Relaxed structures from a DFT study of N on O's site in amorphous In-Ga-Zn oxide (In:Ga:Zn = 3:2:1)

They can include metastable forms and reference structures, such as a clean host or a free molecule. Learned potentials proposed many of the starting structures, and made any amorphous part.

A periodic cell (Ga24In36NO101Zn12, charge +1), relaxed in r2SCAN:
174
Lattice="13.0751 0 0 0 13.0751 0 0 0 13.0751" pbc="T T T"
O 6.51 3.074 0.06
In 7.681 7.266 0.104
O 11.69 0.364 0.402
In 8.17 1.936 0.583
In 12.215 2.361 0.652
Zn 2.311 2.82 0.738
Zn 12.671 7.391 0.697
O 1.106 1.176 0.799
O 4.239 6.099 0.815
In 9.401 4.722 0.918
O 6.103 8.565 0.899
O 1.043 11.575 0.904
O 0.48 3.845 1.101
In 7.021 12.15 1.056
In 5.611 4.471 1.342
O 7.433 5.593 1.288
O 3.266 9.108 1.262
O 10.7 11.087 1.254
Ga 9.653 9.535 1.514
O 3.505 13.017 1.535
Ga 4.546 7.756 1.593
In 12.617 10.25 1.558
O 11.244 8.395 1.741
O 9.068 0.506 1.822
O 6.54 0.891 1.995
O 3.95 3.166 2.05
Ga 1.693 12.959 2.149
O 7.988 10.838 2.238
Zn 4.658 1.28 2.277
O 0.595 6.829 2.28
O 10.961 5.046 2.386
In 10.944 12.968 2.395
O 8.607 3.247 2.456
Ga 3.358 10.323 2.723
In 0.062 4.889 2.793
O 11.751 2.074 2.87
In 6.814 9.165 3.034
O 5.163 10.65 2.957
N 9 8.599 3.127
O 12.872 12.645 3.114
In 10.38 6.907 3.262
O 5.397 7.596 3.268
Zn 10.36 3.43 3.429
O 1.685 1.31 3.495
O 5.655 4.687 3.488
O 2.306 11.646 3.459
In 8.093 1.085 3.563
O 12.95 9.797 3.603
O 1.842 4.338 3.703
Ga 3.676 4.144 3.817
Zn 7.626 4.447 3.77
In 1.022 7.942 3.885
O 2.829 9.004 3.94
O 9.681 9.65 4.032
Ga 12.982 1.339 4.111
Zn 8.547 11.334 4.111
O 4.671 0.605 4.281
O 9.019 5.668 4.312
O 9.887 12.775 4.264
Ga 5.394 6.314 4.611
Ga 11.407 9.412 4.703
In 5.486 11.708 4.708
Ga 2.955 1.18 4.767
O 7.438 2.6 4.85
O 11.707 7.622 4.789
In 0.638 11.516 4.793
O 12.354 4.962 4.96
O 3.743 5.682 5.02
O 7.098 10.074 4.959
O 7.261 12.778 4.978
O 10.297 2.708 5.229
O 3.699 2.846 5.209
Zn 1.358 4.205 5.504
O 12.65 0.141 5.65
O 0.239 2.553 5.606
In 5.587 1.997 5.734
Ga 2.984 9.415 5.719
O 1.381 7.422 5.807
O 6.614 6.16 5.93
Ga 11.74 3.528 6.015
O 11.849 10.633 5.976
O 4.2 10.906 6.114
O 2.266 0.28 6.192
In 10.713 12.591 6.206
Ga 8.702 2.67 6.265
In 8.697 6.351 6.275
O 1.512 10.342 6.296
In 12.62 6.517 6.491
O 4.075 8.228 6.55
Ga 8.072 9.768 6.526
O 9.101 8.338 6.796
O 8.659 4.315 6.93
O 9.182 11.264 6.907
Zn 0.681 1.123 7.001
In 2.999 6.418 6.975
O 8.964 1.06 7.104
O 5.538 0.278 7.166
O 1.182 5.101 7.181
In 7.492 12.554 7.253
O 6.279 2.94 7.419
O 10.62 6.28 7.471
Zn 6.351 4.951 7.582
In 3.492 12.407 7.56
In 0.037 10.031 7.734
O 6.816 10.528 7.676
O 11.641 3.74 7.808
In 5.023 9.574 7.821
O 4.475 5.322 8.039
O 12.794 7.935 8.076
O 11.063 12.934 8.28
In 10.574 8.071 8.564
In 9.74 4.613 8.682
O 7.772 5.966 8.659
O 0.542 1.736 8.782
In 0.431 3.894 8.809
O 3.601 10.751 8.845
O 0.889 11.728 8.789
In 5.474 1.677 8.903
O 2.634 7.333 8.943
O 11.368 10.031 8.913
Zn 9.908 11.288 8.944
O 3.565 0.797 9.015
Ga 9.706 1.034 9.03
O 5.6 8.035 9.085
O 8.403 12.68 9.314
O 9.332 2.719 9.524
O 2.416 3.644 9.507
Ga 4.007 4.535 9.61
Ga 7.289 7.434 9.588
O 8.816 8.531 9.653
In 12.633 0.107 9.787
Ga 2.113 10.903 9.939
In 0.794 7.284 9.953
Ga 4.101 7.497 10.031
O 5.203 3.289 10.164
O 0.246 5.327 10.295
O 1.014 9.405 10.336
In 2.376 1.806 10.379
O 10.362 4.925 10.587
O 11.543 7.761 10.611
O 6.05 0.686 10.681
O 10.757 0.824 10.685
O 4.229 5.868 10.917
Ga 7.321 12.501 10.855
O 7.111 10.665 10.954
O 9.974 10.735 11.042
Zn 10.618 2.962 11.087
In 12.04 9.778 11.058
O 1.146 0.387 11.17
Ga 8.576 9.528 11.209
O 6.966 7.924 11.378
O 3.991 8.711 11.425
Ga 10.941 6.292 11.579
O 12.357 11.759 11.551
O 12.533 3.011 11.717
O 2.689 11.153 11.673
Zn 5.411 2.296 11.793
O 1.792 7.136 12.046
Ga 0.389 4.588 12.092
In 5.664 9.636 12.098
O 3.6 1.635 12.162
In 10.35 12.461 12.201
O 2.245 4.264 12.386
Ga 3.086 5.884 12.394
In 2.143 9.199 12.442
O 8.226 13.003 12.457
In 3.719 12.687 12.591
Ga 0.385 12.828 12.736
O 12.256 5.837 12.779
O 9.575 6.429 12.852
O 0.046 9.143 12.932
O 5.469 11.571 12.914
O 8.733 9.136 13.038
O 9.963 2.933 13.052

A periodic cell (Ga24In36NO101Zn12, charge +1), relaxed in HSE06:
174
Lattice="13.0751 0 0 0 13.0751 0 0 0 13.0751" pbc="T T T"
O 6.485 3.047 0.091
In 7.682 7.253 0.082
O 11.674 0.367 0.394
In 8.163 1.952 0.613
In 12.202 2.357 0.664
Zn 12.682 7.393 0.718
O 1.095 1.195 0.806
O 4.243 6.098 0.816
Zn 2.216 2.913 0.898
In 9.395 4.732 0.933
O 6.113 8.556 0.889
O 1.026 11.598 0.891
In 7.036 12.156 1.031
O 0.413 3.839 1.194
O 7.42 5.585 1.248
In 5.604 4.472 1.341
O 3.267 9.093 1.266
O 10.709 11.074 1.282
Ga 9.68 9.511 1.497
In 12.624 10.26 1.547
O 3.496 13.023 1.529
Ga 4.56 7.754 1.585
O 11.248 8.385 1.745
O 9.069 0.533 1.843
O 6.545 0.871 1.995
O 3.938 3.178 2.071
Ga 1.689 12.957 2.137
O 7.965 10.852 2.233
Zn 4.66 1.279 2.265
O 0.599 6.836 2.312
O 10.931 5.063 2.417
In 10.936 12.96 2.389
O 8.603 3.267 2.458
Ga 3.355 10.3 2.726
In 0.042 4.925 2.849
O 11.731 2.033 2.874
In 6.824 9.169 3.019
O 5.151 10.629 2.97
N 9.009 8.624 3.116
O 12.859 12.632 3.105
In 10.343 6.911 3.287
O 5.412 7.601 3.259
Zn 10.36 3.395 3.414
O 2.286 11.622 3.432
O 1.684 1.285 3.504
O 5.658 4.696 3.478
In 8.077 1.056 3.571
O 12.945 9.782 3.585
O 1.842 4.341 3.712
Ga 3.675 4.155 3.834
Zn 7.629 4.449 3.781
In 1.032 7.951 3.903
O 2.829 9.004 3.962
O 9.666 9.621 4.035
Ga 12.978 1.316 4.105
Zn 8.554 11.318 4.099
O 4.682 0.599 4.284
O 8.971 5.718 4.34
O 9.894 12.761 4.264
Ga 5.398 6.316 4.597
Ga 11.403 9.398 4.678
In 5.498 11.7 4.689
Ga 2.967 1.174 4.762
O 7.444 2.577 4.846
O 11.684 7.613 4.792
In 0.628 11.495 4.761
O 7.097 10.059 4.946
O 12.355 4.955 4.978
O 3.753 5.691 5.025
O 7.264 12.756 4.97
O 10.294 2.715 5.232
O 3.717 2.836 5.195
Zn 1.347 4.194 5.511
O 12.667 0.111 5.635
O 0.223 2.536 5.594
In 5.592 1.998 5.728
Ga 3.003 9.47 5.723
O 1.35 7.366 5.798
O 6.591 6.165 5.935
Ga 11.739 3.516 6.019
O 11.839 10.612 5.957
O 4.215 10.935 6.109
O 2.308 0.292 6.205
In 10.732 12.555 6.186
Ga 8.7 2.675 6.265
In 8.662 6.353 6.316
O 1.482 10.324 6.264
In 12.605 6.509 6.503
Ga 8.059 9.766 6.516
O 4.035 8.266 6.589
O 9.06 8.331 6.831
O 8.698 4.316 6.933
O 9.177 11.26 6.881
Zn 0.699 1.107 6.982
In 2.984 6.437 6.978
O 8.94 1.073 7.115
O 5.581 0.302 7.162
O 1.193 5.089 7.19
In 7.51 12.55 7.244
O 6.268 2.97 7.39
O 10.619 6.298 7.485
Zn 6.304 4.978 7.587
In 3.563 12.444 7.551
In 0.022 10.024 7.714
O 6.799 10.535 7.653
O 11.673 3.764 7.804
In 5.017 9.582 7.847
O 4.429 5.326 8.053
O 12.796 7.939 8.075
O 11.072 12.941 8.243
O 7.755 5.983 8.635
In 10.572 8.07 8.58
In 9.776 4.61 8.672
O 0.551 1.73 8.76
In 0.464 3.881 8.802
O 3.595 10.785 8.827
O 0.856 11.696 8.799
In 5.514 1.718 8.888
O 11.366 10.02 8.904
Zn 9.93 11.292 8.925
O 3.61 0.842 8.972
Ga 9.718 1.033 9.008
O 2.629 7.335 8.955
O 5.59 8.042 9.097
O 8.442 12.656 9.301
O 9.372 2.721 9.509
O 2.407 3.628 9.583
Ga 3.993 4.529 9.625
Ga 7.285 7.438 9.585
O 8.823 8.513 9.681
In 12.639 0.111 9.766
In 0.794 7.282 9.948
Ga 2.106 10.89 9.925
Ga 4.092 7.493 10.047
O 5.229 3.316 10.152
O 0.255 5.324 10.274
O 1.019 9.393 10.344
In 2.415 1.762 10.373
O 6.153 0.724 10.616
O 10.35 4.953 10.577
O 11.545 7.774 10.619
O 10.772 0.812 10.653
Ga 7.362 12.499 10.841
O 4.201 5.863 10.93
O 7.135 10.666 10.968
Zn 10.595 2.984 11.098
In 12.062 9.784 11.053
O 10.001 10.728 11.057
O 1.114 0.42 11.161
Ga 8.602 9.534 11.216
O 6.951 7.905 11.377
O 4.005 8.733 11.42
O 12.361 11.762 11.545
Ga 10.936 6.304 11.584
O 2.668 11.152 11.663
Zn 5.446 2.278 11.76
O 12.494 3.037 11.759
O 1.807 7.147 12.031
O 3.671 1.538 12.073
Ga 0.37 4.602 12.063
In 5.689 9.624 12.095
In 10.366 12.475 12.166
Ga 3.071 5.882 12.412
In 2.152 9.195 12.433
O 2.193 4.287 12.471
O 8.247 12.997 12.459
In 3.722 12.645 12.607
Ga 0.377 12.85 12.727
O 12.269 5.86 12.763
O 9.575 6.42 12.859
O 0.065 9.149 12.943
O 5.481 11.555 12.91
O 8.739 9.116 13.036
O 9.927 2.949 13.06

A periodic cell (Ga24In36NO101Zn12, net moment 1 μB), relaxed in r2SCAN:
174
Lattice="13.0751 0 0 0 13.0751 0 0 0 13.0751" pbc="T T T"
O 6.488 3.037 0.089
In 7.804 7.443 0.318
O 11.699 0.391 0.404
In 8.168 1.93 0.609
In 12.206 2.376 0.676
Zn 12.578 7.405 0.738
O 1.111 1.19 0.813
Zn 2.3 2.828 0.757
O 4.182 6.075 0.826
In 9.379 4.748 0.894
O 6.005 8.58 0.881
O 1.025 11.582 0.918
In 7.076 12.113 1.047
O 0.471 3.866 1.106
O 7.419 5.583 1.232
O 10.701 11.134 1.16
In 5.609 4.488 1.328
O 3.188 9.1 1.289
O 3.509 13.008 1.533
Ga 4.482 7.744 1.577
In 12.584 10.251 1.562
Ga 9.61 9.609 1.687
O 9.063 0.466 1.808
O 11.22 8.434 1.803
O 6.554 0.842 2.012
O 3.951 3.154 2.047
Ga 1.693 12.964 2.149
Zn 4.681 1.264 2.268
O 0.604 6.839 2.259
O 7.98 10.788 2.274
O 10.935 5.084 2.377
In 10.944 12.947 2.398
O 8.601 3.231 2.465
N 8.566 8.06 2.533
Ga 3.349 10.336 2.728
In 0.031 4.917 2.792
O 11.749 2.103 2.882
In 6.746 9.113 3.019
O 5.158 10.64 2.963
O 12.868 12.652 3.131
In 10.266 6.95 3.257
O 5.29 7.568 3.265
Zn 10.348 3.483 3.442
O 1.685 1.315 3.497
O 5.653 4.677 3.487
O 2.329 11.677 3.477
In 8.117 1.055 3.581
O 13.061 9.796 3.589
O 1.835 4.363 3.682
O 10.002 9.969 3.696
Ga 3.666 4.129 3.806
Zn 7.621 4.434 3.772
In 1.087 7.948 3.848
O 2.871 9.023 3.967
Ga 12.977 1.351 4.112
Zn 8.636 11.277 4.141
O 4.691 0.59 4.287
O 9.884 12.889 4.284
O 9.059 5.581 4.372
Ga 5.377 6.297 4.609
Ga 11.454 9.472 4.625
In 5.522 11.688 4.702
Ga 2.966 1.154 4.753
O 11.615 7.656 4.785
In 0.668 11.528 4.811
O 7.441 2.573 4.865
O 7.175 9.995 4.924
O 12.36 4.974 4.957
O 3.738 5.649 5.048
O 7.296 12.717 4.988
O 10.308 2.745 5.239
O 3.691 2.829 5.191
Zn 1.361 4.23 5.487
O 0.253 2.569 5.608
O 12.665 0.16 5.657
In 5.58 2 5.74
Ga 3.018 9.429 5.74
O 1.373 7.43 5.783
O 6.608 6.169 5.926
Ga 11.757 3.542 6.023
O 11.918 10.645 5.97
O 4.248 10.899 6.125
O 2.276 0.272 6.191
In 10.737 12.577 6.199
Ga 8.725 2.674 6.262
In 8.694 6.33 6.296
O 1.567 10.372 6.331
In 12.595 6.555 6.446
Ga 8.085 9.751 6.534
O 4.08 8.225 6.586
O 9.129 8.328 6.763
O 9.201 11.252 6.904
Zn 0.697 1.134 7.003
O 8.606 4.297 6.979
In 2.985 6.419 6.984
O 8.966 1.07 7.112
O 5.55 0.277 7.17
O 1.173 5.115 7.171
In 7.509 12.553 7.246
O 6.207 2.961 7.431
O 10.613 6.264 7.482
Zn 6.35 4.962 7.596
O 6.82 10.522 7.649
In 3.502 12.391 7.555
In 0.053 10.03 7.725
O 11.637 3.73 7.816
In 5.043 9.556 7.866
O 4.478 5.355 8.061
O 12.799 7.93 8.059
O 11.064 12.935 8.277
In 10.575 8.075 8.55
In 9.737 4.607 8.701
O 7.764 5.973 8.693
O 0.542 1.738 8.784
In 0.438 3.898 8.798
O 0.893 11.731 8.8
In 5.463 1.667 8.909
O 2.623 7.337 8.948
O 11.386 10.025 8.895
O 3.608 10.745 8.856
Zn 9.92 11.289 8.944
O 3.555 0.782 9.012
Ga 9.703 1.028 9.039
O 5.616 8.046 9.167
O 8.387 12.691 9.298
O 9.334 2.713 9.542
O 2.427 3.633 9.485
Ga 4.013 4.53 9.613
O 8.823 8.539 9.643
Ga 7.308 7.419 9.677
In 12.624 0.106 9.796
Ga 2.113 10.901 9.946
In 0.777 7.281 9.953
Ga 4.08 7.491 10.051
O 5.2 3.28 10.176
O 0.25 5.315 10.292
O 1.012 9.405 10.341
In 2.376 1.803 10.381
O 10.359 4.923 10.603
O 11.554 7.758 10.593
O 6.043 0.675 10.682
O 10.746 0.803 10.697
Ga 7.319 12.491 10.847
O 4.22 5.858 10.926
O 7.096 10.659 10.893
O 9.974 10.765 10.971
Zn 10.61 2.947 11.104
In 12.03 9.781 11.053
O 1.124 0.412 11.18
Ga 8.582 9.543 11.209
O 3.975 8.716 11.435
O 7.061 7.934 11.468
Ga 10.933 6.305 11.578
O 12.365 11.755 11.558
O 12.513 3.016 11.736
O 2.672 11.159 11.684
Zn 5.411 2.278 11.799
O 1.792 7.131 12.02
Ga 0.373 4.589 12.097
In 5.686 9.609 12.073
O 3.603 1.61 12.152
In 10.355 12.422 12.237
O 2.23 4.241 12.373
Ga 3.062 5.866 12.39
In 2.116 9.194 12.447
O 8.227 12.989 12.446
In 3.752 12.667 12.593
Ga 0.379 12.841 12.747
O 12.261 5.859 12.77
O 9.594 6.473 12.856
O 0.015 9.133 12.935
O 5.498 11.552 12.911
O 8.772 9.318 13.04
O 9.943 2.944 13.06

A periodic cell (Ga24In36NO101Zn12, net moment 1 μB), relaxed in HSE06:
174
Lattice="13.0751 0 0 0 13.0751 0 0 0 13.0751" pbc="T T T"
O 6.461 3.01 0.123
In 7.797 7.427 0.284
O 11.687 0.399 0.396
In 8.16 1.951 0.646
In 12.194 2.374 0.687
O 1.104 1.208 0.821
O 4.188 6.075 0.825
Zn 12.585 7.41 0.755
Zn 2.206 2.923 0.92
In 9.373 4.762 0.915
O 6.013 8.571 0.871
O 1.006 11.603 0.909
In 7.087 12.118 1.027
O 0.406 3.862 1.197
O 7.408 5.584 1.194
O 10.702 11.137 1.166
In 5.608 4.492 1.33
O 3.193 9.091 1.288
In 12.578 10.258 1.545
O 3.501 13.014 1.529
Ga 4.492 7.742 1.57
Ga 9.616 9.597 1.677
O 9.066 0.499 1.83
O 11.218 8.437 1.803
O 6.559 0.821 2.018
O 3.941 3.168 2.071
Ga 1.688 12.962 2.138
Zn 4.682 1.266 2.258
O 0.6 6.848 2.292
O 7.97 10.792 2.254
O 10.911 5.099 2.41
In 10.937 12.945 2.393
O 8.597 3.261 2.466
N 8.565 8.07 2.536
Ga 3.345 10.316 2.73
In 0.013 4.953 2.846
O 11.729 2.061 2.886
In 6.747 9.117 3.001
O 5.146 10.623 2.973
O 12.855 12.641 3.124
In 10.241 6.956 3.282
O 5.296 7.575 3.258
Zn 10.35 3.446 3.425
O 1.684 1.291 3.507
O 5.658 4.688 3.478
O 2.313 11.656 3.454
In 8.107 1.021 3.596
O 13.053 9.787 3.568
O 1.836 4.362 3.689
O 9.993 9.947 3.686
Ga 3.666 4.14 3.824
Zn 7.628 4.441 3.788
In 1.089 7.961 3.866
O 2.867 9.023 3.984
Ga 12.973 1.328 4.108
Zn 8.639 11.258 4.128
O 4.699 0.583 4.291
O 9.889 12.872 4.286
O 9.018 5.634 4.403
Ga 5.378 6.3 4.597
Ga 11.45 9.461 4.6
In 5.529 11.682 4.684
Ga 2.977 1.149 4.751
O 11.599 7.652 4.788
In 0.657 11.507 4.779
O 7.45 2.549 4.862
O 7.174 9.981 4.907
O 12.364 4.97 4.978
O 7.295 12.694 4.981
O 3.745 5.657 5.053
O 3.712 2.819 5.179
O 10.304 2.754 5.242
Zn 1.351 4.22 5.493
O 12.682 0.13 5.644
O 0.238 2.552 5.598
In 5.588 1.998 5.732
Ga 3.033 9.476 5.742
O 1.345 7.376 5.771
O 6.585 6.174 5.93
Ga 11.757 3.531 6.026
O 11.911 10.626 5.952
O 4.258 10.925 6.117
O 2.318 0.285 6.207
In 10.756 12.538 6.181
Ga 8.723 2.677 6.264
In 8.66 6.333 6.338
O 1.535 10.354 6.297
In 12.58 6.551 6.457
Ga 8.072 9.747 6.52
O 4.043 8.258 6.617
O 9.093 8.321 6.796
O 9.195 11.246 6.877
Zn 0.712 1.115 6.987
O 8.645 4.297 6.986
In 2.971 6.435 6.987
O 8.941 1.081 7.125
O 5.594 0.299 7.167
O 1.189 5.1 7.181
In 7.527 12.545 7.239
O 6.2 2.987 7.399
O 10.615 6.282 7.496
In 3.574 12.427 7.546
Zn 6.305 4.988 7.599
O 6.803 10.523 7.625
In 0.039 10.025 7.706
O 11.672 3.752 7.812
In 5.036 9.561 7.885
O 4.433 5.352 8.073
O 12.801 7.935 8.056
O 11.074 12.939 8.244
In 10.571 8.075 8.563
In 9.78 4.6 8.688
O 7.745 5.994 8.664
O 0.551 1.729 8.766
In 0.471 3.884 8.792
O 3.602 10.775 8.835
O 0.861 11.702 8.811
In 5.505 1.708 8.893
O 11.384 10.014 8.885
Zn 9.942 11.292 8.939
O 3.605 0.822 8.972
Ga 9.717 1.023 9.021
O 2.617 7.338 8.959
O 5.601 8.05 9.172
O 8.429 12.661 9.285
O 9.38 2.712 9.528
O 2.419 3.616 9.564
Ga 4 4.524 9.628
Ga 7.302 7.426 9.667
O 8.829 8.525 9.665
In 12.627 0.107 9.782
In 0.776 7.28 9.946
Ga 2.107 10.887 9.932
Ga 4.07 7.488 10.065
O 5.227 3.307 10.165
O 0.26 5.313 10.272
O 1.016 9.392 10.345
In 2.412 1.753 10.372
O 6.159 0.722 10.616
O 10.346 4.949 10.592
O 11.556 7.769 10.597
O 10.757 0.78 10.673
Ga 7.365 12.49 10.836
O 4.193 5.855 10.937
O 7.116 10.662 10.908
In 12.05 9.784 11.047
O 9.999 10.753 10.984
Zn 10.585 2.967 11.119
O 1.093 0.443 11.175
Ga 8.601 9.546 11.214
O 3.987 8.739 11.428
O 7.044 7.923 11.457
Ga 10.928 6.316 11.581
O 12.371 11.754 11.557
O 2.653 11.156 11.672
Zn 5.45 2.261 11.768
O 12.475 3.043 11.777
O 1.808 7.144 12.005
O 3.677 1.509 12.058
Ga 0.355 4.604 12.069
In 5.706 9.601 12.071
In 10.372 12.423 12.219
Ga 3.048 5.865 12.406
In 2.123 9.191 12.438
O 2.178 4.266 12.459
O 8.248 12.975 12.453
In 3.749 12.624 12.612
Ga 0.37 12.862 12.742
O 12.273 5.882 12.755
O 9.596 6.464 12.863
O 0.033 9.14 12.941
O 5.508 11.539 12.91
O 8.774 9.288 13.036
O 9.906 2.963 13.07

A periodic cell (Ga24In36NO101Zn12, charge -1), relaxed in r2SCAN:
174
Lattice="13.0751 0 0 0 13.0751 0 0 0 13.0751" pbc="T T T"
O 6.481 2.974 0.098
In 7.826 7.466 0.435
O 11.689 0.388 0.483
In 8.193 1.914 0.618
In 12.214 2.374 0.73
Zn 2.327 2.824 0.713
O 1.12 1.204 0.834
O 4.171 6.072 0.839
Zn 12.577 7.367 0.777
In 9.376 4.763 0.856
O 5.96 8.607 0.899
O 0.512 3.909 1.018
O 10.714 11.072 0.992
O 0.989 11.601 0.957
In 7.075 12.111 1.047
O 7.405 5.494 1.201
In 5.597 4.459 1.306
O 3.146 9.085 1.326
In 12.594 10.194 1.535
O 3.515 12.993 1.537
Ga 4.479 7.745 1.599
Ga 9.578 9.622 1.68
O 9.108 0.444 1.809
O 11.255 8.465 1.808
O 6.575 0.84 2.03
O 3.952 3.141 2.04
Ga 1.695 12.986 2.161
Zn 4.696 1.255 2.27
O 10.898 5.164 2.335
O 0.565 6.758 2.302
O 7.988 10.86 2.325
N 8.577 8.113 2.411
O 8.617 3.18 2.5
In 10.86 12.641 2.454
Ga 3.362 10.354 2.736
In 13.052 4.79 2.797
O 11.994 2.556 2.968
In 6.806 9.102 3.015
O 5.172 10.64 2.973
In 10.177 7.003 3.202
O 12.81 12.767 3.155
O 5.306 7.575 3.28
O 1.696 1.317 3.52
Zn 10.313 3.646 3.517
O 5.622 4.684 3.487
O 2.318 11.689 3.48
In 8.158 1.109 3.574
O 0.061 9.787 3.579
O 10.288 10.434 3.553
O 1.831 4.362 3.688
Zn 7.584 4.423 3.722
Ga 3.66 4.137 3.806
In 1.18 7.926 3.791
O 2.921 9.039 3.988
Ga 12.975 1.434 4.118
Zn 8.646 11.324 4.183
O 4.693 0.595 4.291
O 9.05 5.536 4.341
O 9.879 13.041 4.338
Ga 5.376 6.303 4.619
Ga 11.492 9.534 4.561
In 5.547 11.701 4.696
Ga 2.978 1.173 4.769
O 11.427 7.734 4.815
In 0.663 11.572 4.815
O 7.436 2.598 4.883
O 7.247 10.012 4.925
O 12.33 5.011 4.985
O 7.3 12.751 5.002
O 3.722 5.677 5.052
O 3.711 2.844 5.194
O 10.312 2.785 5.267
Zn 1.354 4.288 5.495
O 12.68 0.209 5.675
In 5.592 2.006 5.746
O 0.279 2.614 5.664
O 1.344 7.464 5.756
Ga 3.028 9.469 5.757
O 6.616 6.192 5.934
O 11.95 10.678 5.959
Ga 11.767 3.568 6.058
O 4.276 10.915 6.131
O 2.292 0.297 6.211
In 10.757 12.609 6.208
Ga 8.726 2.699 6.269
In 8.716 6.332 6.253
O 1.587 10.424 6.345
In 12.554 6.618 6.403
O 4.061 8.251 6.619
Ga 8.082 9.767 6.568
O 9.075 8.319 6.821
O 9.211 11.27 6.899
Zn 0.715 1.162 7.025
O 8.58 4.323 6.99
In 2.97 6.442 6.995
O 8.957 1.106 7.141
O 5.546 0.29 7.181
O 1.158 5.164 7.179
In 7.515 12.58 7.248
O 6.185 2.974 7.446
O 10.593 6.272 7.478
Zn 6.361 4.977 7.614
In 3.509 12.395 7.562
In 0.055 10.042 7.718
O 6.814 10.553 7.657
O 11.622 3.737 7.85
In 5.054 9.56 7.9
O 12.793 7.942 8.046
O 4.48 5.376 8.059
O 11.063 12.96 8.289
In 10.562 8.081 8.556
In 9.698 4.623 8.724
O 0.539 1.752 8.81
In 0.435 3.92 8.796
O 7.742 5.926 8.784
O 0.883 11.742 8.816
In 5.442 1.672 8.913
O 11.381 10.031 8.879
O 3.603 10.75 8.864
Zn 9.934 11.316 8.948
O 3.541 0.771 9.037
O 2.621 7.346 8.961
Ga 9.694 1.047 9.057
O 5.633 8.044 9.188
O 8.386 12.703 9.301
O 2.442 3.625 9.431
O 9.319 2.726 9.574
Ga 4.016 4.538 9.606
O 8.826 8.495 9.695
In 12.624 0.122 9.817
Ga 7.304 7.378 9.76
In 0.769 7.279 9.959
Ga 2.106 10.906 9.954
Ga 4.084 7.499 10.06
O 5.183 3.277 10.19
O 0.283 5.307 10.312
O 1.008 9.406 10.328
In 2.363 1.824 10.392
O 10.411 4.922 10.59
O 11.572 7.768 10.578
O 6.032 0.662 10.671
O 10.742 0.807 10.713
O 7.084 10.649 10.845
Ga 7.311 12.48 10.846
O 4.239 5.864 10.922
O 9.983 10.783 10.946
In 12.035 9.794 11.05
Zn 10.628 2.955 11.115
O 1.114 0.436 11.213
Ga 8.589 9.563 11.211
O 3.983 8.747 11.424
O 7.041 7.891 11.534
Ga 10.935 6.322 11.569
O 12.37 11.767 11.567
O 2.641 11.164 11.699
Zn 5.414 2.252 11.797
O 12.511 2.997 11.762
O 1.819 7.123 12.014
Ga 0.38 4.571 12.129
In 5.725 9.586 12.085
O 3.596 1.602 12.16
O 2.275 4.214 12.31
In 10.358 12.428 12.255
Ga 3.078 5.851 12.384
In 2.132 9.18 12.445
O 8.22 12.987 12.441
In 3.753 12.658 12.591
O 12.265 5.875 12.749
O 9.574 6.488 12.806
Ga 0.354 12.859 12.778
O 0.038 9.098 12.913
O 5.51 11.556 12.891
O 8.68 9.432 13.032
O 9.945 2.949 13.066
